Relaxed structures from a DFT study of OH on P's site in free-standing monolayer phosphorene

They can include metastable forms and reference structures, such as a clean host or a free molecule. Learned potentials proposed many of the starting structures, and made any amorphous part.

A slab (HOP143, charge -1, net moment 1 μB), relaxed in r2SCAN+rVV10:
145
Lattice="19.7268 0 0 0 27.5215 0 0 0 18" pbc="T T F"
P 16.371 26.976 7.489
P 13.11 22.483 7.64
P 14.705 25.535 7.563
P 18.05 25.522 7.555
P 11.45 25.62 7.649
P 13.115 27.063 7.613
P 11.542 2.73 7.718
P 14.841 2.727 7.698
P 18.145 2.703 7.703
P 9.877 13.34 7.747
P 13.164 13.339 7.748
P 1.639 16.46 7.722
P 4.921 16.46 7.722
P 8.203 16.459 7.714
P 11.492 16.456 7.707
P 14.787 16.455 7.705
P 18.079 16.457 7.713
P 3.279 17.931 7.714
P 6.56 17.931 7.706
P 9.847 17.926 7.697
P 13.138 17.922 7.689
P 16.432 17.924 7.691
P 19.721 17.928 7.705
P 11.458 21.024 7.663
P 14.764 21.02 7.654
P 1.637 21.075 7.704
P 4.886 21.098 7.719
P 8.166 21.066 7.691
P 18.077 21.052 7.671
P 9.827 22.513 7.671
P 16.407 22.493 7.65
P 19.716 22.534 7.702
P 3.25 22.576 7.738
P 6.535 22.554 7.717
P 8.165 25.655 7.718
P 9.827 27.109 7.696
P 19.56 27.132 7.665
P 8.253 2.732 7.8
P 6.604 4.193 7.845
P 9.897 4.199 7.779
P 13.192 4.197 7.753
P 16.506 4.163 7.803
P 4.969 7.304 7.815
P 8.254 7.302 7.798
P 11.544 7.289 7.801
P 14.835 7.276 7.815
P 18.114 7.273 7.848
P 0.026 8.743 7.831
P 13.194 8.747 7.803
P 16.473 8.745 7.816
P 3.304 8.75 7.824
P 6.613 8.777 7.79
P 9.904 8.763 7.793
P 1.654 11.864 7.783
P 4.941 11.866 7.775
P 8.235 11.871 7.767
P 11.522 11.87 7.765
P 14.807 11.869 7.771
P 18.095 11.865 7.78
P 0.01 13.333 7.76
P 3.296 13.334 7.759
P 6.585 13.335 7.752
P 16.451 13.335 7.754
P 4.842 25.764 7.832
P 6.553 27.16 7.804
P 4.987 2.703 7.914
P 0.078 4.144 7.926
P 3.323 4.145 7.92
P 1.668 7.272 7.856
P 1.578 25.806 7.871
P 3.222 27.269 7.97
P 1.695 2.672 8.175
O 19.289 0.332 9.162
P 16.388 0.237 9.588
P 18.188 1.507 9.614
P 13.18 0.349 9.725
P 14.848 1.785 9.74
P 13.113 23.316 9.732
P 16.391 23.329 9.735
P 11.481 24.793 9.748
P 14.745 24.788 9.69
P 18.025 24.807 9.694
P 9.92 0.388 9.803
P 11.569 1.839 9.786
P 0 14.189 9.842
P 3.29 14.186 9.843
P 6.578 14.184 9.839
P 9.866 14.189 9.834
P 13.152 14.192 9.833
P 16.439 14.191 9.837
P 1.645 15.655 9.825
P 4.933 15.653 9.825
P 8.218 15.654 9.819
P 11.507 15.659 9.815
P 14.795 15.66 9.814
P 18.082 15.659 9.819
P 3.27 18.77 9.804
P 6.552 18.773 9.797
P 9.837 18.765 9.787
P 13.129 18.76 9.779
P 16.421 18.767 9.778
P 19.708 18.771 9.792
P 1.626 20.238 9.793
P 4.908 20.243 9.805
P 8.196 20.238 9.787
P 11.483 20.228 9.77
P 14.771 20.23 9.762
P 18.062 20.237 9.77
P 9.836 23.332 9.77
P 19.668 23.346 9.797
P 3.233 23.389 9.842
P 6.54 23.361 9.82
P 8.202 24.811 9.805
P 6.678 0.399 9.913
P 8.308 1.874 9.884
P 6.626 5.038 9.934
P 9.907 5.001 9.886
P 13.186 4.967 9.871
P 16.479 4.958 9.921
P 14.832 6.428 9.908
P 4.999 6.531 9.921
P 8.28 6.489 9.9
P 11.558 6.456 9.895
P 0.018 9.601 9.911
P 3.311 9.602 9.907
P 6.604 9.603 9.885
P 9.89 9.6 9.885
P 13.176 9.595 9.891
P 16.456 9.599 9.901
P 1.663 11.069 9.89
P 4.956 11.07 9.88
P 8.247 11.072 9.873
P 11.533 11.067 9.871
P 14.814 11.069 9.877
P 18.099 11.069 9.887
P 1.561 24.843 9.895
P 4.898 24.839 9.881
P 5.078 1.887 10.013
P 0.011 5.006 9.993
P 3.368 5.062 9.975
P 1.674 6.475 9.962
P 18.089 6.47 9.953
P 3.381 0.497 10.115
P 1.973 2.168 10.358
H 0.839 1.341 10.511

A slab (HOP143, charge -1, net moment 1 μB), relaxed in HSE06:
145
Lattice="19.7035 0 0 0 27.4992 0 0 0 18" pbc="T T F"
P 1.707 25.55 7.619
P 18.03 25.574 7.646
P 0.026 26.973 7.596
P 0.004 17.913 7.749
P 3.287 17.913 7.749
P 6.571 17.911 7.749
P 9.857 17.91 7.748
P 13.141 17.911 7.75
P 1.653 21.019 7.724
P 4.936 21.012 7.73
P 8.221 21.009 7.726
P 11.509 21.018 7.73
P 14.788 21.021 7.736
P 18.063 21.022 7.728
P 0.007 22.485 7.704
P 3.299 22.485 7.718
P 6.58 22.479 7.709
P 9.862 22.48 7.713
P 13.149 22.49 7.717
P 16.424 22.494 7.727
P 4.941 25.606 7.692
P 8.224 25.606 7.705
P 11.506 25.613 7.708
P 14.803 25.664 7.735
P 3.295 27.078 7.709
P 6.582 27.073 7.715
P 9.861 27.078 7.716
P 13.134 27.099 7.731
P 16.46 27.123 7.742
P 4.908 2.712 7.815
P 8.196 2.727 7.769
P 11.487 2.727 7.779
P 14.781 2.72 7.819
P 6.545 4.185 7.806
P 9.841 4.192 7.786
P 13.138 4.182 7.814
P 16.413 4.2 7.814
P 1.635 7.266 7.828
P 4.919 7.284 7.801
P 8.2 7.295 7.79
P 11.487 7.3 7.785
P 14.765 7.298 7.794
P 18.058 7.275 7.823
P 0 8.741 7.813
P 3.269 8.743 7.807
P 6.556 8.76 7.789
P 9.842 8.764 7.786
P 13.126 8.773 7.781
P 16.421 8.752 7.799
P 1.64 11.861 7.781
P 4.922 11.866 7.777
P 8.207 11.871 7.772
P 11.491 11.872 7.771
P 14.778 11.868 7.774
P 18.062 11.862 7.779
P 0 13.331 7.776
P 3.28 13.333 7.775
P 6.563 13.337 7.771
P 9.848 13.341 7.768
P 13.136 13.338 7.768
P 16.422 13.334 7.772
P 1.645 16.444 7.759
P 4.928 16.443 7.758
P 8.213 16.443 7.757
P 11.499 16.442 7.757
P 14.784 16.443 7.758
P 18.066 16.444 7.759
P 16.424 17.913 7.75
P 3.245 4.149 7.872
P -0.001 4.156 7.91
P 1.62 2.677 7.986
P 18.043 2.707 7.99
H 0.05 27.416 8.956
P 1.655 24.81 9.715
P 18.079 24.812 9.733
P 3.281 0.371 9.807
P 6.58 0.37 9.8
P 9.846 0.391 9.798
P 13.105 0.392 9.812
P 8.204 1.847 9.82
P 11.476 1.861 9.834
P 0.001 14.164 9.849
P 3.284 14.165 9.849
P 6.568 14.165 9.845
P 9.852 14.165 9.843
P 13.137 14.164 9.843
P 16.422 14.163 9.846
P 1.643 15.634 9.841
P 4.926 15.634 9.84
P 8.211 15.634 9.838
P 11.496 15.632 9.837
P 14.78 15.632 9.839
P 18.064 15.633 9.84
P 0.006 18.749 9.821
P 3.288 18.748 9.821
P 6.575 18.741 9.822
P 9.861 18.742 9.82
P 13.143 18.741 9.823
P 16.428 18.747 9.823
P 1.648 20.219 9.809
P 4.935 20.213 9.814
P 8.218 20.209 9.811
P 11.503 20.211 9.813
P 14.783 20.212 9.818
P 18.069 20.218 9.811
P 0.015 23.34 9.761
P 3.293 23.329 9.786
P 6.576 23.316 9.778
P 9.864 23.314 9.783
P 13.153 23.331 9.786
P 16.435 23.338 9.797
P 4.941 24.791 9.771
P 8.221 24.779 9.779
P 11.502 24.786 9.782
P 14.791 24.805 9.799
P 16.447 0.407 9.851
P 4.925 1.807 9.855
P 14.772 1.824 9.875
P 3.292 5.006 9.942
P 6.562 5.007 9.881
P 9.843 5.009 9.864
P 13.124 5.018 9.884
P 16.389 5.027 9.889
P 1.649 6.479 9.923
P 4.924 6.482 9.884
P 8.202 6.476 9.868
P 11.48 6.481 9.864
P 14.756 6.5 9.874
P 18.041 6.489 9.913
P 3.281 9.584 9.878
P 6.564 9.588 9.863
P 9.847 9.592 9.86
P 13.128 9.594 9.857
P 16.413 9.587 9.87
P 19.7 9.584 9.882
P 1.639 11.053 9.865
P 4.921 11.055 9.858
P 8.204 11.059 9.852
P 11.487 11.063 9.852
P 14.773 11.058 9.854
P 18.058 11.053 9.862
P 19.693 5.024 9.96
P 17.838 2.092 10.083
P 1.714 1.969 10.169
O 0.405 1.214 10.404

A slab (HOP143, charge -2), relaxed in r2SCAN+rVV10:
145
Lattice="19.7268 0 0 0 27.5215 0 0 0 18" pbc="T T F"
P 8.215 2.73 7.726
P 11.5 2.738 7.707
P 14.808 2.764 7.725
P 6.557 4.181 7.742
P 9.853 4.202 7.691
P 13.147 4.199 7.711
P 16.409 4.295 7.683
P 1.638 7.259 7.739
P 4.932 7.304 7.702
P 8.208 7.336 7.675
P 11.502 7.345 7.663
P 14.77 7.318 7.677
P 18.075 7.263 7.726
P 3.266 8.747 7.71
P 19.722 8.732 7.717
P 6.56 8.799 7.682
P 9.852 8.805 7.676
P 13.142 8.821 7.668
P 16.444 8.754 7.691
P 1.637 11.875 7.684
P 4.921 11.886 7.679
P 8.212 11.897 7.672
P 11.501 11.898 7.67
P 14.795 11.886 7.67
P 18.082 11.876 7.679
P 19.723 13.347 7.691
P 3.275 13.351 7.69
P 6.563 13.36 7.683
P 9.857 13.368 7.677
P 13.153 13.36 7.677
P 16.443 13.351 7.683
P 1.64 16.474 7.711
P 4.927 16.471 7.706
P 8.217 16.465 7.7
P 11.508 16.463 7.698
P 14.8 16.47 7.702
P 18.087 16.474 7.709
P 0.001 17.948 7.732
P 3.285 17.943 7.726
P 6.575 17.936 7.718
P 9.863 17.933 7.713
P 13.152 17.935 7.714
P 16.442 17.943 7.722
P 4.918 2.717 7.796
P 0.01 4.115 7.848
P 3.267 4.19 7.782
P 4.938 21.037 7.775
P 8.223 21.046 7.767
P 11.515 21.046 7.765
P 14.798 21.04 7.77
P 1.643 21.071 7.802
P 18.094 21.07 7.8
P 3.305 22.521 7.822
P 6.577 22.512 7.789
P 9.869 22.512 7.778
P 13.159 22.515 7.785
P 16.433 22.521 7.817
P 8.216 25.605 7.795
P 11.529 25.606 7.788
P 6.571 27.075 7.806
P 9.872 27.065 7.762
P 13.176 27.077 7.779
P 18.016 2.733 7.892
P 0.005 22.551 7.865
P 4.896 25.646 7.895
P 14.849 25.645 7.878
P 1.66 2.655 8.028
P 1.645 25.618 7.977
P 18.103 25.623 7.996
P 3.259 27.111 7.999
P 16.487 27.114 7.968
P -0.002 27.068 8.426
P 9.881 0.433 9.822
P 13.148 0.477 9.815
P 8.256 1.902 9.811
P 11.497 1.911 9.79
P 14.779 1.936 9.827
P 16.4 5.017 9.793
P 6.58 5.05 9.81
P 9.861 5.057 9.765
P 13.138 5.057 9.784
P 1.64 6.473 9.845
P 4.932 6.512 9.798
P 8.218 6.519 9.765
P 11.5 6.523 9.752
P 14.781 6.522 9.769
P 18.061 6.476 9.829
P 3.282 9.592 9.791
P 6.572 9.613 9.772
P 9.857 9.621 9.767
P 13.137 9.618 9.761
P 16.429 9.59 9.776
P 19.719 9.584 9.795
P 1.634 11.055 9.777
P 4.919 11.069 9.771
P 8.211 11.086 9.764
P 11.498 11.092 9.763
P 14.795 11.07 9.761
P 18.076 11.054 9.771
P 3.282 14.163 9.784
P 6.57 14.166 9.778
P 9.86 14.166 9.773
P 13.151 14.164 9.773
P 16.439 14.161 9.779
P 19.724 14.162 9.786
P 1.639 15.632 9.794
P 4.926 15.633 9.79
P 8.215 15.634 9.785
P 11.507 15.632 9.782
P 14.796 15.631 9.785
P 18.081 15.631 9.791
P 0.002 18.733 9.837
P 3.292 18.728 9.83
P 6.583 18.72 9.82
P 9.867 18.724 9.814
P 13.15 18.72 9.816
P 16.439 18.728 9.826
P 8.224 20.191 9.843
P 11.51 20.191 9.84
P 14.79 20.191 9.848
P 6.622 0.447 9.855
P 4.994 1.904 9.889
P 18.017 2.087 9.949
P 3.307 5.02 9.854
P 19.71 5.005 9.898
P 1.65 20.199 9.87
P 4.942 20.19 9.853
P 18.081 20.199 9.867
P 3.333 23.258 9.935
P 6.598 23.308 9.891
P 9.874 23.322 9.87
P 13.146 23.314 9.885
P 16.402 23.259 9.93
P 8.23 24.786 9.883
P 11.514 24.791 9.878
P 14.793 24.775 9.948
P 16.462 0.573 9.992
P 0.007 23.277 9.985
P 1.689 24.723 10.022
P 18.047 24.719 10.038
P 4.949 24.766 9.96
P 3.313 0.533 10.051
P 1.721 2 10.119
O 19.704 27.016 10.063
H 0.362 0.388 10.337

A slab (HOP143, charge -2), relaxed in r2SCAN+rVV10:
145
Lattice="19.7268 0 0 0 27.5215 0 0 0 18" pbc="T T F"
P 17.998 2.841 7.24
P 11.48 2.753 7.288
P 14.789 2.821 7.259
P 9.812 4.199 7.334
P 13.109 4.238 7.303
P 16.377 4.365 7.261
P 11.477 7.338 7.34
P 14.756 7.329 7.341
P 8.256 25.595 7.345
P 11.553 25.611 7.329
P 14.857 25.625 7.347
P 9.896 27.068 7.311
P 13.199 27.078 7.292
P 8.179 2.72 7.36
P 0.026 4.172 7.422
P 6.5 4.152 7.413
P 1.621 7.263 7.393
P 4.897 7.282 7.385
P 8.186 7.312 7.36
P 18.062 7.286 7.378
P 3.251 8.745 7.396
P 19.714 8.745 7.388
P 6.532 8.766 7.374
P 9.823 8.791 7.363
P 13.119 8.812 7.361
P 16.426 8.771 7.366
P 1.634 11.872 7.377
P 4.916 11.879 7.376
P 8.204 11.889 7.37
P 11.495 11.891 7.37
P 14.788 11.882 7.367
P 18.078 11.873 7.373
P 3.273 13.345 7.386
P 16.438 13.346 7.382
P 19.72 13.343 7.386
P 6.558 13.352 7.379
P 9.85 13.359 7.375
P 13.146 13.354 7.376
P 1.65 16.463 7.388
P 4.935 16.461 7.384
P 8.228 16.455 7.379
P 11.521 16.455 7.38
P 14.811 16.458 7.385
P 18.095 16.462 7.389
P 0.01 17.934 7.394
P 3.294 17.932 7.388
P 6.585 17.925 7.38
P 9.876 17.922 7.378
P 13.166 17.924 7.381
P 16.453 17.93 7.39
P 4.956 21.025 7.385
P 8.252 21.017 7.374
P 11.546 21.025 7.376
P 14.833 21.045 7.39
P 1.663 21.056 7.402
P 18.111 21.053 7.402
P 0.022 22.53 7.409
P 3.323 22.509 7.403
P 6.608 22.487 7.364
P 9.897 22.486 7.358
P 13.184 22.504 7.371
P 16.471 22.522 7.402
P 1.698 25.616 7.389
P 4.959 25.601 7.384
P 3.329 27.089 7.447
P 6.612 27.057 7.374
P 16.483 27.125 7.39
P 4.89 2.647 7.505
P 18.145 25.686 7.454
P 3.173 4.02 7.561
P 0.069 27.135 7.719
P 1.517 2.596 7.812
H 0.176 27.185 9.137
P 18.169 1.95 9.209
P 13.201 0.47 9.34
P 14.813 1.95 9.335
P 9.913 0.408 9.381
P 16.516 0.578 9.394
P 8.259 1.848 9.425
P 11.53 1.887 9.353
P 9.838 5.019 9.422
P 13.115 5.029 9.404
P 16.389 5.015 9.404
P 8.19 6.48 9.444
P 11.473 6.492 9.418
P 14.755 6.498 9.423
P 6.623 23.315 9.448
P 9.911 23.327 9.437
P 8.264 24.784 9.436
P 11.542 24.809 9.426
P 14.824 24.828 9.447
P 6.659 0.354 9.462
P 6.545 5.015 9.482
P 19.656 4.996 9.509
P 1.598 6.453 9.497
P 4.896 6.481 9.482
P 18.029 6.49 9.478
P 3.269 9.58 9.484
P 6.554 9.59 9.463
P 9.84 9.601 9.456
P 13.125 9.603 9.457
P 16.418 9.581 9.462
P 19.709 9.574 9.48
P 1.625 11.046 9.47
P 18.068 11.045 9.463
P 4.909 11.055 9.467
P 8.194 11.064 9.457
P 11.482 11.074 9.459
P 14.781 11.059 9.456
P 0.001 14.163 9.48
P 3.286 14.167 9.478
P 6.572 14.169 9.471
P 9.861 14.169 9.467
P 13.153 14.165 9.469
P 16.441 14.163 9.475
P 1.643 15.635 9.478
P 4.929 15.638 9.474
P 8.218 15.638 9.469
P 11.51 15.635 9.47
P 14.799 15.633 9.474
P 18.085 15.633 9.478
P 6.597 18.741 9.471
P 9.886 18.741 9.468
P 13.174 18.746 9.47
P 0.019 18.755 9.486
P 3.305 18.753 9.479
P 16.458 18.753 9.481
P 1.663 20.225 9.488
P 4.958 20.215 9.477
P 8.243 20.209 9.468
P 11.529 20.212 9.468
P 14.814 20.22 9.479
P 18.101 20.224 9.489
P 3.343 23.303 9.499
P 13.188 23.35 9.451
P 16.458 23.347 9.491
P 0.032 23.355 9.492
P 1.708 24.792 9.458
P 4.983 24.783 9.475
P 18.104 24.825 9.507
P 3.371 0.336 9.558
P 5 1.778 9.561
P 3.262 5.007 9.579
P 1.862 1.966 10.155
O 0.716 1.209 10.76

A slab (HOP143, charge -2), relaxed in HSE06:
145
Lattice="19.7035 0 0 0 27.4992 0 0 0 18" pbc="T T F"
P 14.777 2.833 7.228
P 17.98 2.848 7.218
P 16.364 4.375 7.24
P 13.186 27.068 7.239
P 8.169 2.725 7.338
P 11.467 2.762 7.26
P 9.8 4.203 7.314
P 13.095 4.245 7.28
P 8.178 7.304 7.332
P 11.463 7.328 7.31
P 14.736 7.318 7.31
P 19.691 8.733 7.345
P 6.526 8.757 7.334
P 9.812 8.782 7.325
P 13.103 8.801 7.321
P 16.405 8.759 7.322
P 1.633 11.855 7.309
P 4.912 11.863 7.308
P 8.196 11.872 7.302
P 11.481 11.874 7.301
P 14.77 11.866 7.298
P 18.056 11.856 7.303
P 3.271 13.329 7.303
P 6.551 13.336 7.298
P 9.839 13.342 7.293
P 13.13 13.337 7.293
P 16.418 13.329 7.297
P 19.698 13.326 7.302
P 1.65 16.448 7.285
P 4.931 16.446 7.282
P 8.219 16.44 7.277
P 11.508 16.439 7.277
P 14.794 16.443 7.28
P 18.075 16.448 7.285
P 0.011 17.92 7.285
P 3.292 17.918 7.281
P 6.579 17.91 7.274
P 9.865 17.907 7.271
P 13.151 17.909 7.273
P 16.434 17.916 7.28
P 1.664 21.045 7.302
P 4.952 21.015 7.285
P 8.243 21.007 7.274
P 11.533 21.015 7.274
P 14.816 21.033 7.285
P 18.092 21.042 7.298
P 0.025 22.518 7.316
P 3.322 22.498 7.314
P 6.602 22.478 7.274
P 9.886 22.475 7.266
P 13.169 22.493 7.276
P 16.451 22.51 7.306
P 1.701 25.604 7.333
P 4.952 25.594 7.33
P 8.247 25.585 7.283
P 11.541 25.602 7.264
P 14.843 25.616 7.282
P 6.605 27.047 7.329
P 9.886 27.057 7.261
P 16.469 27.113 7.336
P 0.033 4.172 7.415
P 6.491 4.155 7.398
P 1.619 7.251 7.365
P 4.894 7.274 7.356
P 18.039 7.275 7.35
P 3.248 8.734 7.355
P 18.125 25.668 7.389
P 3.326 27.082 7.413
P 4.886 2.649 7.489
P 3.167 4.017 7.55
P 0.072 27.107 7.677
P 1.515 2.595 7.831
H 0.169 27.133 9.094
P 18.154 1.946 9.176
P 9.907 0.402 9.326
P 13.19 0.467 9.281
P 16.499 0.572 9.339
P 11.519 1.882 9.307
P 14.801 1.948 9.285
P 9.876 18.725 9.348
P 13.159 18.73 9.349
P 9.902 23.299 9.34
P 13.174 23.321 9.35
P 11.531 24.78 9.341
P 6.657 0.343 9.413
P 8.254 1.84 9.385
P 9.827 5.023 9.39
P 13.1 5.031 9.37
P 16.37 5.019 9.371
P 4.893 6.49 9.446
P 8.183 6.485 9.408
P 11.461 6.495 9.381
P 14.737 6.502 9.385
P 18.005 6.498 9.443
P 3.266 9.585 9.421
P 6.547 9.596 9.404
P 9.83 9.608 9.398
P 13.11 9.609 9.397
P 16.398 9.586 9.397
P 19.687 9.578 9.415
P 18.046 11.048 9.387
P 1.622 11.05 9.395
P 4.903 11.06 9.393
P 8.185 11.07 9.385
P 11.47 11.08 9.386
P 14.765 11.064 9.381
P 0.001 14.162 9.374
P 3.283 14.165 9.375
P 6.565 14.167 9.37
P 9.851 14.167 9.367
P 13.138 14.164 9.367
P 16.423 14.161 9.37
P 1.641 15.632 9.365
P 4.924 15.635 9.363
P 8.21 15.635 9.359
P 11.497 15.632 9.358
P 14.783 15.63 9.361
P 18.064 15.63 9.364
P 0.019 18.739 9.364
P 3.303 18.737 9.359
P 6.592 18.725 9.352
P 16.439 18.737 9.357
P 1.662 20.207 9.371
P 4.954 20.197 9.361
P 8.235 20.192 9.352
P 11.517 20.195 9.35
P 14.797 20.203 9.359
P 18.081 20.207 9.368
P 0.033 23.32 9.396
P 3.343 23.271 9.405
P 6.618 23.286 9.354
P 16.438 23.313 9.39
P 1.709 24.755 9.381
P 4.979 24.753 9.399
P 8.257 24.755 9.354
P 14.808 24.797 9.36
P 18.082 24.787 9.422
P 3.37 0.33 9.521
P 5.002 1.768 9.528
P 3.259 5.016 9.549
P 6.538 5.022 9.454
P 19.63 5.005 9.482
P 1.596 6.461 9.46
P 1.889 1.986 10.156
O 0.75 1.255 10.782

A slab (HOP143), relaxed in HSE06:
145
Lattice="19.7035 0 0 0 27.4992 0 0 0 18" pbc="T T F"
P 0.003 26.795 7.693
P 1.732 25.438 7.844
P 17.978 25.438 7.843
P 0.003 22.429 8.006
P 3.209 27.076 7.992
P 16.5 27.076 7.992
P 1.591 2.804 8.091
P 18.119 2.804 8.091
P 0.003 4.336 8.052
P 1.65 16.432 8.13
P 4.937 16.435 8.14
P 8.217 16.44 8.146
P 11.492 16.44 8.146
P 14.773 16.436 8.139
P 18.06 16.432 8.13
P 0.003 17.897 8.111
P 3.293 17.901 8.119
P 6.576 17.907 8.132
P 9.855 17.912 8.133
P 13.133 17.907 8.131
P 16.417 17.901 8.118
P 1.665 20.978 8.051
P 4.954 21.003 8.092
P 8.219 21.044 8.113
P 11.491 21.044 8.113
P 14.756 21.003 8.091
P 18.045 20.978 8.051
P 3.304 22.455 8.054
P 6.57 22.503 8.088
P 9.855 22.518 8.109
P 13.139 22.503 8.088
P 16.406 22.455 8.053
P 4.916 25.673 8.08
P 8.207 25.679 8.134
P 11.502 25.679 8.133
P 14.794 25.673 8.08
P 4.894 2.693 8.164
P 8.2 2.668 8.231
P 11.509 2.668 8.23
P 14.816 2.693 8.164
P 6.562 4.139 8.205
P 9.855 4.128 8.225
P 13.148 4.139 8.205
P 3.295 4.201 8.156
P 16.415 4.201 8.156
P 1.654 7.319 8.155
P 4.934 7.292 8.169
P 8.213 7.265 8.191
P 11.496 7.265 8.191
P 14.776 7.292 8.169
P 18.056 7.319 8.155
P 6.584 8.748 8.178
P 9.855 8.732 8.188
P 13.125 8.748 8.178
P 0.003 8.781 8.16
P 3.304 8.777 8.164
P 16.406 8.777 8.163
P 1.647 11.868 8.161
P 4.934 11.865 8.167
P 8.215 11.861 8.171
P 11.494 11.861 8.171
P 14.775 11.865 8.167
P 18.063 11.868 8.161
P 0.003 13.335 8.154
P 3.292 13.334 8.158
P 6.577 13.333 8.163
P 9.855 13.331 8.166
P 13.133 13.332 8.163
P 16.418 13.334 8.157
P 6.552 27.142 8.157
P 9.855 27.145 8.185
P 13.158 27.142 8.157
H 0.003 27.239 9.036
P 0.003 23.299 10.05
P 1.627 24.777 9.966
P 18.083 24.777 9.966
P 3.038 0.418 10.084
P 16.672 0.418 10.084
P 1.645 20.213 10.148
P 18.065 20.213 10.148
P 3.271 23.316 10.116
P 16.438 23.315 10.116
P 4.894 24.805 10.142
P 14.816 24.805 10.142
O 0.003 1.374 10.233
P 4.772 1.824 10.217
P 14.937 1.824 10.217
P 1.514 2.105 10.209
P 18.195 2.105 10.209
P 0.003 5.049 10.166
P 3.279 5.015 10.243
P 16.43 5.015 10.243
P 1.654 6.502 10.232
P 4.927 6.473 10.247
P 14.783 6.473 10.247
P 18.056 6.502 10.232
P 0.003 9.589 10.241
P 3.291 9.588 10.244
P 16.419 9.588 10.244
P 1.647 11.056 10.242
P 4.935 11.053 10.248
P 14.774 11.053 10.247
P 18.062 11.056 10.241
P 0.003 14.166 10.227
P 3.288 14.165 10.231
P 6.573 14.164 10.237
P 9.855 14.162 10.239
P 13.136 14.164 10.236
P 16.422 14.165 10.23
P 1.646 15.635 10.216
P 4.931 15.633 10.224
P 8.215 15.633 10.23
P 11.495 15.633 10.229
P 14.779 15.633 10.223
P 18.064 15.635 10.216
P 0.003 18.743 10.176
P 3.288 18.746 10.186
P 6.577 18.746 10.202
P 13.133 18.746 10.202
P 16.421 18.746 10.185
P 9.855 18.757 10.203
P 4.933 20.213 10.179
P 8.212 20.224 10.193
P 11.498 20.224 10.193
P 14.776 20.213 10.179
P 6.55 23.349 10.157
P 9.855 23.349 10.182
P 13.16 23.349 10.157
P 8.2 24.811 10.189
P 11.509 24.811 10.189
P 6.483 0.385 10.256
P 9.855 0.394 10.29
P 13.226 0.385 10.256
P 8.167 1.854 10.307
P 11.542 1.854 10.307
P 6.553 4.984 10.273
P 9.855 4.975 10.289
P 13.156 4.984 10.273
P 8.208 6.443 10.27
P 11.502 6.443 10.27
P 6.573 9.578 10.253
P 9.855 9.573 10.259
P 13.137 9.578 10.253
P 8.215 11.045 10.251
P 11.494 11.045 10.251

A slab (HOP143, charge -1, net moment 1 μB), relaxed in HSE06:
145
Lattice="19.7035 0 0 0 27.4992 0 0 0 18" pbc="T T F"
P 3.286 8.742 7.849
P 16.429 8.749 7.841
P 6.576 8.767 7.836
P 9.857 8.761 7.834
P 13.138 8.765 7.83
P 1.646 11.859 7.799
P 4.928 11.862 7.795
P 8.214 11.867 7.791
P 11.498 11.868 7.788
P 14.784 11.865 7.791
P 18.068 11.86 7.797
P 0.006 13.33 7.79
P 3.286 13.331 7.789
P 6.569 13.334 7.784
P 9.855 13.338 7.78
P 13.142 13.336 7.78
P 16.428 13.332 7.785
P 4.928 16.45 7.791
P 8.212 16.446 7.786
P 11.494 16.445 7.784
P 14.782 16.448 7.787
P 1.645 16.453 7.794
P 18.067 16.452 7.792
P 0.004 17.923 7.81
P 3.287 17.921 7.808
P 6.572 17.917 7.804
P 9.854 17.916 7.798
P 13.136 17.915 7.799
P 16.423 17.919 7.803
P 8.212 2.709 7.945
P 11.502 2.705 7.947
P 3.296 4.219 7.925
P 6.569 4.173 7.934
P 9.859 4.171 7.918
P 13.146 4.168 7.933
P 16.417 4.199 7.918
P 1.649 7.265 7.888
P 4.941 7.288 7.865
P 8.215 7.295 7.855
P 11.499 7.294 7.853
P 14.777 7.291 7.86
P 18.067 7.274 7.879
P 0.009 8.739 7.85
P 1.648 21.04 7.875
P 4.936 21.025 7.867
P 8.21 21.041 7.864
P 11.492 21.038 7.86
P 14.765 21.013 7.853
P 18.065 21.034 7.869
P 0.003 22.509 7.929
P 3.3 22.499 7.912
P 6.567 22.507 7.896
P 9.852 22.507 7.891
P 13.139 22.5 7.885
P 16.404 22.485 7.897
P 4.918 2.721 7.957
P 14.793 2.709 7.96
P 0.019 4.172 7.983
P 1.669 25.543 8.01
P 18.041 25.528 8.002
P 4.892 25.645 8.013
P 8.204 25.617 7.951
P 11.504 25.619 7.95
P 14.812 25.641 8.006
P 6.557 27.084 7.976
P 9.853 27.081 7.958
P 13.151 27.084 7.981
P 16.475 27.083 8.036
P 1.667 2.716 8.107
P 18.064 2.721 8.084
P 3.235 27.093 8.068
P 19.69 26.948 8.326
P 8.219 6.509 9.946
P 11.497 6.508 9.944
P 0.005 9.596 9.912
P 3.292 9.598 9.911
P 6.578 9.608 9.903
P 9.858 9.61 9.9
P 13.138 9.608 9.897
P 16.422 9.601 9.905
P 1.647 11.064 9.887
P 4.931 11.07 9.882
P 8.217 11.079 9.879
P 11.498 11.078 9.876
P 14.783 11.072 9.878
P 18.067 11.065 9.884
P 0.004 14.154 9.865
P 3.287 14.154 9.865
P 6.571 14.154 9.861
P 9.856 14.153 9.857
P 13.14 14.155 9.857
P 16.424 14.155 9.861
P 1.646 15.622 9.867
P 4.929 15.621 9.865
P 8.214 15.62 9.861
P 11.497 15.621 9.859
P 14.782 15.622 9.861
P 18.065 15.622 9.865
P 0.003 18.708 9.901
P 3.289 18.706 9.899
P 6.576 18.699 9.895
P 9.854 18.705 9.887
P 13.131 18.696 9.89
P 16.419 18.703 9.893
P 1.648 20.174 9.931
P 4.936 20.168 9.927
P 8.213 20.172 9.921
P 11.495 20.17 9.918
P 14.77 20.164 9.917
P 18.06 20.172 9.927
P 6.573 0.436 10.033
P 9.855 0.422 10.028
P 13.136 0.428 10.042
P 4.928 1.895 10.037
P 8.22 1.893 10.022
P 11.493 1.891 10.025
P 14.784 1.885 10.044
P 0.003 5.045 10.027
P 3.312 5.038 9.994
P 6.577 5.045 9.99
P 9.858 5.041 9.974
P 13.139 5.045 9.987
P 16.407 5.048 9.982
P 1.66 6.503 9.987
P 4.942 6.521 9.959
P 14.773 6.522 9.953
P 18.058 6.51 9.976
P 0 23.24 10.032
P 3.313 23.238 10.015
P 16.386 23.217 10
P 6.575 23.288 9.991
P 9.853 23.292 9.981
P 13.13 23.282 9.98
P 14.783 24.733 10.05
P 8.212 24.76 10.012
P 11.496 24.756 10.009
O 19.599 27.051 9.955
P 3.228 0.513 10.124
P 16.475 0.481 10.099
P 1.666 24.696 10.067
P 4.926 24.746 10.059
P 18.025 24.678 10.063
H 0.297 0.423 10.22
P 1.679 2.065 10.191
P 17.96 2.118 10.181
